Relaxed crystal structures

NaLi3S2 (P21/m), relaxed in r2SCAN:
{"group": "P2_1/m", "cell": {"a": 6.603, "b": 3.924, "c": 7.295, "beta": 89.42}, "sites": [["Na", "2e", 0.0217, 0.25, 0.6854], ["Li", "2e", 0.5303, 0.25, 0.8324], ["Li", "2e", 0.151, 0.25, 0.0704], ["Li", "2e", 0.6365, 0.25, 0.4292], ["S", "2e", 0.2786, 0.25, 0.3822], ["S", "2e", 0.7589, 0.25, 0.1022]]}

Li8Al2S7 (P-1), relaxed in r2SCAN:
{"group": "P-1", "cell": {"a": 6.94, "b": 6.925, "c": 7.044, "alpha": 100, "beta": 100.9, "gamma": 101.01}, "sites": [["S", "1a", 0, 0, 0], ["S", "2i", 0.3245, 0.13, 0.5592], ["S", "2i", 0.1411, 0.5601, 0.2957], ["S", "2i", 0.4117, 0.7325, 0.8176], ["Al", "2i", 0.3664, 0.8064, 0.5165], ["Li", "2i", 0.2449, 0.2403, 0.2435], ["Li", "2i", 0.8259, 0.5717, 0.3811], ["Li", "2i", 0.1296, 0.7064, 0.9992], ["Li", "2i", 0.6887, 0.9383, 0.1092]]}

Li2SrS2 (Pnma), relaxed in r2SCAN:
{"group": "Pnma", "cell": {"a": 9.476, "b": 3.971, "c": 10.218}, "sites": [["Sr", "4c", 0.249, 0.25, 0.311], ["Li", "4c", 0.0489, 0.25, 0.5937], ["Li", "4c", 0.083, 0.25, 0.0471], ["S", "4c", 0.4919, 0.25, 0.6749], ["S", "4c", 0.329, 0.25, 0.0231]]}

Na3Li3BeS4 (P63mc), relaxed in r2SCAN:
{"group": "P6_3mc", "cell": {"a": 8.077, "c": 6.703}, "sites": [["Li", "6c", 0.1473, 0.8527, 0.525], ["Na", "6c", 0.5289, 0.4711, 0.362], ["Be", "2b", "1/3", "2/3", 0.2433], ["S", "2b", "1/3", "2/3", 0.5646], ["S", "6c", 0.183, 0.817, 0.1529]]}

Li4HfS4 (Pnma), relaxed in r2SCAN:
{"group": "Pnma", "cell": {"a": 14.304, "b": 7.933, "c": 6.34}, "sites": [["Hf", "4c", 0.09, 0.25, 0.6447], ["S", "4c", 0.0804, 0.25, 0.2686], ["S", "8d", 0.1592, 0.0014, 0.7868], ["S", "4c", 0.4313, 0.25, 0.7432], ["Li", "4c", 0.4081, 0.25, 0.1355], ["Li", "8d", 0.1787, 0.0023, 0.1797], ["Li", "4a", 0, 0, 0]]}

Cs2Li2ZrS4 (P42/mcm), relaxed in r2SCAN:
{"group": "P4_2/mcm", "cell": {"a": 6.158, "c": 13.79}, "sites": [["Zr", "2b", 0, 0, 0.25], ["Li", "4e", 0, 0.5, 0.25], ["Cs", "4j", 0.27, 0.27, 0.5], ["S", "8o", 0.2306, 0.2306, 0.1553]]}

Cs2Li2HfS4 (P42/mcm), relaxed in r2SCAN:
{"group": "P4_2/mcm", "cell": {"a": 6.139, "c": 13.765}, "sites": [["Hf", "2b", 0, 0, 0.25], ["Li", "4e", 0, 0.5, 0.25], ["Cs", "4j", 0.2694, 0.2694, 0.5], ["S", "8o", 0.2286, 0.2286, 0.1556]]}

Li2BeS2 (Ibam), relaxed in r2SCAN:
{"group": "Ibam", "cell": {"a": 5.671, "b": 9.94, "c": 5.233}, "sites": [["Be", "4a", 0, 0, 0.25], ["Li", "8j", 0.1493, 0.3609, 0], ["S", "8j", 0.2142, 0.1143, 0]]}

Li5ScS4 (Pmmn), relaxed in r2SCAN:
{"group": "Pmmn", "origin": 2, "cell": {"a": 8.167, "b": 8.047, "c": 5.839}, "sites": [["Sc", "2a", 0.25, 0.25, 0.2708], ["Li", "2b", 0.25, 0.75, 0.2838], ["Li", "8g", 0.9597, 0.9893, 0.2484], ["S", "4e", 0.25, -0.0029, 0.0475], ["S", "4f", -0.0011, 0.25, 0.4889]]}

Na3Li3BeS4 (P63mc), relaxed in HSEsol:
{"group": "P6_3mc", "cell": {"a": 8.02, "c": 6.659}, "sites": [["Li", "6c", 0.1476, 0.8524, 0.525], ["Na", "6c", 0.529, 0.471, 0.3614], ["Be", "2b", "1/3", "2/3", 0.242], ["S", "2b", "1/3", "2/3", 0.5632], ["S", "6c", 0.183, 0.817, 0.1528]]}
